Relaxed structures from a DFT study of CH3N(C)CH2 adsorbed on W(110)

They can include metastable forms and reference structures, such as a clean host or a free molecule. Learned potentials proposed many of the starting structures, and made any amorphous part.

A slab (C3H5NW64), relaxed in rev-vdW-DF2 with the first 32 atoms held:
73
Lattice="10.9878 0 0 -3.6626 10.3594 0 0 0 25" pbc="T T F"
W 0 0 6
W 2.747 0 6
W 5.494 0 6
W 8.241 0 6
W -0.916 2.59 6
W 1.831 2.59 6
W 4.578 2.59 6
W 7.325 2.59 6
W -1.831 5.18 6
W 0.916 5.18 6
W 3.663 5.18 6
W 6.41 5.18 6
W -2.747 7.769 6
W 0 7.769 6
W 2.747 7.769 6
W 5.494 7.769 6
W 0.916 1.295 8.243
W 3.663 1.295 8.243
W 6.41 1.295 8.243
W 9.156 1.295 8.243
W 0 3.885 8.243
W 2.747 3.885 8.243
W 5.494 3.885 8.243
W 8.241 3.885 8.243
W -0.916 6.475 8.243
W 1.831 6.475 8.243
W 4.578 6.475 8.243
W 7.325 6.475 8.243
W -1.831 9.064 8.243
W 0.916 9.064 8.243
W 3.663 9.064 8.243
W 6.41 9.064 8.243
W 5.504 0.001 10.494
W 8.262 0.015 10.462
W -0.909 2.595 10.496
W 1.836 2.586 10.493
W 4.58 2.587 10.478
W 7.328 2.589 10.488
W -1.833 5.181 10.49
W 0.915 5.169 10.473
W 3.656 5.184 10.495
W 6.409 5.184 10.487
W -2.744 7.769 10.485
W 0.011 7.762 10.498
W 2.753 7.775 10.495
W 5.497 7.779 10.499
W -3.661 10.357 10.492
W -0.914 10.358 10.485
W 6.406 1.303 12.642
W 9.159 1.275 12.649
W -0.004 3.882 12.645
W -0.922 6.473 12.645
W 0.915 1.292 12.663
W 3.661 1.317 12.663
W 2.759 3.842 12.657
W 5.512 3.864 12.655
W 8.248 3.875 12.658
W 4.64 6.41 12.691
W 1.85 6.466 12.726
W 7.334 6.464 12.664
W -1.829 9.063 12.661
W 0.856 9.122 12.714
W 3.66 9.053 12.723
W 6.399 9.052 12.66
C 2.255 8.259 14.017
C 3.202 6.115 14.571
H 4.221 6.584 14.791
N 2.135 7.073 14.79
H 3.091 5.217 15.192
H 0.331 7.543 15.727
C 1.238 6.966 15.946
H 0.977 5.911 16.105
H 1.738 7.374 16.84

A slab (C3H5NW64), relaxed in rev-vdW-DF2 with the first 32 atoms held:
73
Lattice="10.9878 0 0 -3.6626 10.3594 0 0 0 25" pbc="T T F"
W 0 0 6
W 2.747 0 6
W 5.494 0 6
W 8.241 0 6
W -0.916 2.59 6
W 1.831 2.59 6
W 4.578 2.59 6
W 7.325 2.59 6
W -1.831 5.18 6
W 0.916 5.18 6
W 3.663 5.18 6
W 6.41 5.18 6
W -2.747 7.769 6
W 0 7.769 6
W 2.747 7.769 6
W 5.494 7.769 6
W 0.916 1.295 8.243
W 3.663 1.295 8.243
W 6.41 1.295 8.243
W 9.156 1.295 8.243
W 0 3.885 8.243
W 2.747 3.885 8.243
W 5.494 3.885 8.243
W 8.241 3.885 8.243
W -0.916 6.475 8.243
W 1.831 6.475 8.243
W 4.578 6.475 8.243
W 7.325 6.475 8.243
W -1.831 9.064 8.243
W 0.916 9.064 8.243
W 3.663 9.064 8.243
W 6.41 9.064 8.243
W 2.754 0.002 10.497
W 5.515 0.016 10.463
W 8.244 0.001 10.489
W -0.913 2.587 10.488
W 1.831 2.592 10.479
W 4.576 2.592 10.489
W 7.327 2.594 10.496
W 0.908 5.184 10.496
W 3.651 5.191 10.489
W 6.407 5.18 10.487
W 9.147 5.165 10.468
W -2.734 7.764 10.5
W 0.013 7.767 10.499
W 2.751 7.781 10.487
W 5.495 7.77 10.481
W -3.658 10.357 10.489
W 3.65 1.309 12.642
W 6.408 1.285 12.646
W -0.002 3.861 12.64
W 8.24 3.88 12.645
W 7.327 6.471 12.641
W 0.911 1.306 12.663
W 9.15 1.289 12.661
W 2.734 3.884 12.65
W 5.496 3.883 12.653
W -0.915 6.475 12.717
W 4.57 6.482 12.652
W -1.895 9.104 12.742
W 0.92 9.071 12.692
W 3.657 9.063 12.65
W 6.411 9.06 12.658
W 1.884 6.434 12.805
C -0.477 8.237 13.992
N -0.318 7.068 14.781
C 1.105 6.651 14.895
H 1.136 5.688 15.428
H 1.656 7.404 15.49
H -2.189 7.215 15.741
C -1.169 6.883 15.971
H -1.177 5.818 16.24
H -0.76 7.477 16.804

A slab (C3H5NW64), relaxed in rev-vdW-DF2 with the first 32 atoms held:
73
Lattice="10.9878 0 0 -3.6626 10.3594 0 0 0 25" pbc="T T F"
W 0 0 6
W 2.747 0 6
W 5.494 0 6
W 8.241 0 6
W -0.916 2.59 6
W 1.831 2.59 6
W 4.578 2.59 6
W 7.325 2.59 6
W -1.831 5.18 6
W 0.916 5.18 6
W 3.663 5.18 6
W 6.41 5.18 6
W -2.747 7.769 6
W 0 7.769 6
W 2.747 7.769 6
W 5.494 7.769 6
W 0.916 1.295 8.243
W 3.663 1.295 8.243
W 6.41 1.295 8.243
W 9.156 1.295 8.243
W 0 3.885 8.243
W 2.747 3.885 8.243
W 5.494 3.885 8.243
W 8.241 3.885 8.243
W -0.916 6.475 8.243
W 1.831 6.475 8.243
W 4.578 6.475 8.243
W 7.325 6.475 8.243
W -1.831 9.064 8.243
W 0.916 9.064 8.243
W 3.663 9.064 8.243
W 6.41 9.064 8.243
W 7.338 2.62 10.45
W 0 -0.001 10.486
W 5.5 0.002 10.487
W 8.241 0.014 10.486
W -0.906 2.59 10.491
W 1.844 2.58 10.497
W 4.587 2.586 10.502
W 0.921 5.166 10.493
W 3.654 5.18 10.497
W 6.404 5.185 10.487
W 9.154 5.18 10.489
W -0.014 7.75 10.467
W 2.732 7.771 10.514
W 5.482 7.776 10.49
W 8.232 7.772 10.481
W -0.906 10.356 10.498
W 9.166 1.298 12.645
W 8.234 3.874 12.637
W -0.943 6.457 12.632
W 0.935 1.285 12.66
W 3.644 1.275 12.7
W 6.439 1.318 12.682
W 0.01 3.882 12.657
W 2.755 3.882 12.665
W 5.488 3.889 12.664
W 1.854 6.496 12.722
W 4.604 6.456 12.663
W 7.314 6.473 12.66
W -1.865 9.043 12.657
W 0.827 8.98 12.702
W 3.71 9.018 12.72
W 6.393 9.06 12.662
C 2.175 10.172 13.915
C 1.646 8.039 14.633
N 2.663 9.119 14.74
H 2.084 7.057 14.954
H 0.793 8.241 15.308
H 4.021 10.204 15.912
C 3.305 9.382 16.037
H 3.834 8.474 16.357
H 2.54 9.658 16.782

A slab (C3H5NW64), relaxed in rev-vdW-DF2 with the first 32 atoms held:
73
Lattice="10.9878 0 0 -3.6626 10.3594 0 0 0 25" pbc="T T F"
W 0 0 6
W 2.747 0 6
W 5.494 0 6
W 8.241 0 6
W -0.916 2.59 6
W 1.831 2.59 6
W 4.578 2.59 6
W 7.325 2.59 6
W -1.831 5.18 6
W 0.916 5.18 6
W 3.663 5.18 6
W 6.41 5.18 6
W -2.747 7.769 6
W 0 7.769 6
W 2.747 7.769 6
W 5.494 7.769 6
W 0.916 1.295 8.243
W 3.663 1.295 8.243
W 6.41 1.295 8.243
W 9.156 1.295 8.243
W 0 3.885 8.243
W 2.747 3.885 8.243
W 5.494 3.885 8.243
W 8.241 3.885 8.243
W -0.916 6.475 8.243
W 1.831 6.475 8.243
W 4.578 6.475 8.243
W 7.325 6.475 8.243
W -1.831 9.064 8.243
W 0.916 9.064 8.243
W 3.663 9.064 8.243
W 6.41 9.064 8.243
W -0.001 0.003 10.491
W 2.748 0.003 10.493
W -0.918 2.599 10.501
W 1.829 2.598 10.504
W 4.586 2.587 10.503
W 7.325 2.572 10.489
W -1.81 5.197 10.466
W 0.932 5.18 10.48
W 3.668 5.172 10.496
W 6.403 5.181 10.485
W 0.003 7.771 10.494
W 2.749 7.76 10.496
W 5.494 7.765 10.484
W 8.238 7.772 10.484
W 4.572 10.337 10.463
W 1.83 10.35 10.484
W 8.18 3.971 12.644
W -0.919 6.473 12.638
W 3.685 9.079 12.639
W 9.206 1.245 12.677
W 0.972 1.257 12.675
W 3.668 1.292 12.665
W 6.444 1.31 12.701
W 2.747 3.864 12.678
W 5.469 3.893 12.692
W 1.822 6.442 12.652
W 4.581 6.464 12.666
W 7.308 6.509 12.651
W 6.426 9.047 12.666
W -1.819 9.064 12.666
W 0.934 9.066 12.654
W -0.039 3.853 12.752
C 9.451 2.846 14.002
C 6.98 2.88 14.473
N 8.337 3.433 14.715
H 6.966 1.771 14.754
H 6.263 3.396 15.136
H -1.51 4.853 15.73
C 8.54 4.304 15.88
H 7.708 5.017 15.96
H 8.605 3.689 16.792

A slab (C3H5NW64), relaxed in rev-vdW-DF2 with the first 32 atoms held:
73
Lattice="10.9878 0 0 -3.6626 10.3594 0 0 0 25" pbc="T T F"
W 0 0 6
W 2.747 0 6
W 5.494 0 6
W 8.241 0 6
W -0.916 2.59 6
W 1.831 2.59 6
W 4.578 2.59 6
W 7.325 2.59 6
W -1.831 5.18 6
W 0.916 5.18 6
W 3.663 5.18 6
W 6.41 5.18 6
W -2.747 7.769 6
W 0 7.769 6
W 2.747 7.769 6
W 5.494 7.769 6
W 0.916 1.295 8.243
W 3.663 1.295 8.243
W 6.41 1.295 8.243
W 9.156 1.295 8.243
W 0 3.885 8.243
W 2.747 3.885 8.243
W 5.494 3.885 8.243
W 8.241 3.885 8.243
W -0.916 6.475 8.243
W 1.831 6.475 8.243
W 4.578 6.475 8.243
W 7.325 6.475 8.243
W -1.831 9.064 8.243
W 0.916 9.064 8.243
W 3.663 9.064 8.243
W 6.41 9.064 8.243
W 2.747 0 10.477
W 5.508 0.008 10.49
W 8.258 0.008 10.472
W -0.915 2.59 10.496
W 1.838 2.585 10.481
W 4.579 2.592 10.479
W 7.327 2.593 10.495
W 0.904 5.16 10.464
W 3.654 5.184 10.491
W 6.41 5.184 10.487
W 9.15 5.184 10.491
W -2.741 7.761 10.489
W 0.011 7.76 10.504
W 2.749 7.777 10.5
W 5.489 7.781 10.505
W -3.662 10.358 10.488
W 6.41 1.304 12.642
W 0.007 3.842 12.63
W 4.644 6.43 12.648
W -1.817 9.076 12.649
W 0.917 1.284 12.657
W 3.653 1.325 12.653
W 9.149 1.272 12.655
W 2.758 3.865 12.656
W 5.497 3.89 12.66
W 8.249 3.891 12.656
W 1.837 6.415 12.725
W -0.878 6.51 12.715
W 7.365 6.478 12.664
W 0.877 9.144 12.683
W 6.393 9.059 12.668
W 3.648 9.02 12.765
C 2.18 8.212 14.024
C 0.527 6.532 14.719
N 1.904 7.041 14.787
H -0.208 7.302 15.037
H 0.454 5.617 15.317
H 3.818 6.832 15.606
C 2.777 6.62 15.89
H 2.654 5.544 16.066
H 2.521 7.189 16.799
